Relaxed surfaces of LaPtSi (I41md)

Miller indices refer to the conventional cell with roughly a = 4.3 Å, c = 14.6 Å. A slab's termination, or an adsorbate's site, needn't be the most stable one. Unless it was free, the lattice is the bulk crystal's, which may come from another functional.

A (112) slab (6 La, 6 Pt and 6 Si atoms), relaxed in RPBE with the first 10 atoms held:
18
Lattice="6.0947 0 0 0 7.9764 0 0 0 22.2177" pbc="T T F"
Pt 4.628 1.725 6.862
Pt 6.038 5.714 6.862
La 1.434 0.454 7.154
La 3.137 4.442 7.154
Si 0.186 3.392 7.415
Si 4.385 7.38 7.415
Pt 1.524 2.837 9.386
Pt 3.047 6.825 9.386
La 4.571 1.646 9.878
La 0 5.635 9.878
Si 1.556 0.561 10.425
Si 3.015 4.55 10.425
Pt 6.084 0.05 12.282
Pt 4.582 4.039 12.282
La 1.559 2.81 12.678
La 3.013 6.799 12.678
Si 4.504 1.738 13.014
Si 0.067 5.726 13.014

A (112) slab with C added as an adsorbate (1 C, 6 La, 6 Pt and 6 Si atoms), relaxed in RPBE with the first 10 atoms held:
19
Lattice="6.0947 0 0 0 7.9764 0 0 0 22.2177" pbc="T T F"
Si 4.515 1.739 6.721
Si 0.057 5.727 6.721
La 1.563 2.804 7.085
La 3.008 6.792 7.085
Pt 0.002 0.052 7.461
Pt 4.569 4.04 7.461
Si 1.524 0.55 9.386
Si 3.047 4.539 9.386
La 4.571 1.646 9.839
La 0 5.635 9.839
Pt 3.022 6.793 10.326
Pt 1.648 2.805 10.41
Si 4.431 7.48 12.223
C 2.106 2.542 12.6
Si 0.312 3.183 12.594
La 1.308 0.257 12.656
Pt 4.257 1.919 12.695
La 3.067 4.743 12.786
Pt 5.938 5.56 12.86

A (112) slab with C added as an adsorbate (1 C, 6 La, 6 Pt and 6 Si atoms), relaxed in RPBE with the first 10 atoms held:
19
Lattice="6.0947 0 0 0 7.9764 0 0 0 22.2177" pbc="T T F"
Pt 4.628 1.725 6.862
Pt 6.038 5.714 6.862
La 1.434 0.454 7.154
La 3.137 4.442 7.154
Si 0.186 3.392 7.415
Si 4.385 7.38 7.415
Pt 1.524 2.837 9.386
Pt 3.047 6.825 9.386
La 4.571 1.646 9.878
La 0 5.635 9.878
Si 3.059 4.538 10.338
Si 1.538 0.561 10.397
Pt 6.056 0.081 12.229
Pt 4.594 3.99 12.198
La 3.015 6.813 12.725
La 1.589 2.892 12.854
Si 4.589 1.772 13.083
Si 6.047 5.758 13.068
C 1.543 5.164 13.561

A (112) slab with C added as an adsorbate (1 C, 6 La, 6 Pt and 6 Si atoms), relaxed in RPBE with the first 10 atoms held:
19
Lattice="6.0947 0 0 0 7.9764 0 0 0 22.2177" pbc="T T F"
Pt 4.628 1.725 6.862
Pt 6.038 5.714 6.862
La 1.434 0.454 7.154
La 3.137 4.442 7.154
Si 0.186 3.392 7.415
Si 4.385 7.38 7.415
Pt 1.524 2.837 9.386
Pt 3.047 6.825 9.386
La 4.571 1.646 9.878
La 0 5.635 9.878
Si 2.978 4.526 10.342
Si 1.572 0.565 10.375
Pt 4.4 3.796 12.152
Pt 0.128 0.335 12.306
La 3.503 6.784 12.612
C 5.785 5.048 12.701
La 1.466 2.975 12.762
Si 4.348 1.652 13.115
Si 0.644 6.308 13.477

A (112) slab with C added as an adsorbate (1 C, 6 La, 6 Pt and 6 Si atoms), relaxed in RPBE with the first 10 atoms held:
19
Lattice="6.0947 0 0 0 7.9764 0 0 0 22.2177" pbc="T T F"
Pt 4.628 1.725 6.862
Pt 6.038 5.714 6.862
La 1.434 0.454 7.154
La 3.137 4.442 7.154
Si 0.186 3.392 7.415
Si 4.385 7.38 7.415
Pt 1.524 2.837 9.386
Pt 3.047 6.825 9.386
La 4.571 1.646 9.878
La 0 5.635 9.878
Si 3.031 4.53 10.408
Si 1.694 0.613 10.635
C 2.953 1.052 11.963
Pt 6.054 0.003 12.286
Pt 4.578 4.058 12.323
La 1.452 2.916 12.724
La 3.017 6.689 12.755
Si 4.407 1.692 12.893
Si 0.043 5.732 13.084

A (112) slab (6 La, 6 Pt and 6 Si atoms), relaxed in RPBE with the first 10 atoms held:
18
Lattice="6.0947 0 0 0 7.9764 0 0 0 22.2177" pbc="T T F"
Si 4.515 1.739 6.721
Si 0.057 5.727 6.721
La 1.563 2.804 7.085
La 3.008 6.792 7.085
Pt 0.002 0.052 7.461
Pt 4.569 4.04 7.461
Si 1.524 0.55 9.386
Si 3.047 4.539 9.386
La 4.571 1.646 9.839
La 0 5.635 9.839
Pt 1.556 2.811 10.37
Pt 3.021 6.801 10.37
Si 0.198 3.39 12.313
Si 4.383 7.379 12.31
La 1.432 0.444 12.585
La 3.149 4.431 12.584
Pt 4.631 1.726 12.854
Pt 6.043 5.713 12.853

A (112) slab with CH3 added as an adsorbate (1 C, 3 H, 6 La, 6 Pt and 6 Si atoms), relaxed in RPBE with the first 10 atoms held:
22
Lattice="6.0947 0 0 0 7.9764 0 0 0 22.2177" pbc="T T F"
Pt 4.628 1.725 6.862
Pt 6.038 5.714 6.862
La 1.434 0.454 7.154
La 3.137 4.442 7.154
Si 0.186 3.392 7.415
Si 4.385 7.38 7.415
Pt 1.524 2.837 9.386
Pt 3.047 6.825 9.386
La 4.571 1.646 9.878
La 0 5.635 9.878
Si 1.569 0.568 10.448
Si 3.034 4.534 10.382
Pt 6.091 0.002 12.285
Pt 4.552 3.981 12.29
La 1.542 2.848 12.629
La 3.016 6.708 12.612
Si 0.056 5.663 12.993
Si 4.533 1.686 13.059
C 3.644 1.346 14.801
H 3.463 0.282 15.048
H 2.689 1.872 15.005
H 4.334 1.709 15.578

A (112) slab with CH3 added as an adsorbate (1 C, 3 H, 6 La, 6 Pt and 6 Si atoms), relaxed in RPBE with the first 10 atoms held:
22
Lattice="6.0947 0 0 0 7.9764 0 0 0 22.2177" pbc="T T F"
Pt 4.628 1.725 6.862
Pt 6.038 5.714 6.862
La 1.434 0.454 7.154
La 3.137 4.442 7.154
Si 0.186 3.392 7.415
Si 4.385 7.38 7.415
Pt 1.524 2.837 9.386
Pt 3.047 6.825 9.386
La 4.571 1.646 9.878
La 0 5.635 9.878
Si 1.54 0.548 10.383
Si 3 4.556 10.448
Pt 4.572 3.988 12.285
Pt 0.026 7.968 12.29
La 1.558 2.716 12.606
La 3.027 6.84 12.624
Si 4.521 1.676 12.989
Si 0.006 5.685 13.081
C 0.941 5.303 14.796
H 2.054 5.316 14.805
H 0.648 4.319 15.199
H 0.622 6.05 15.537
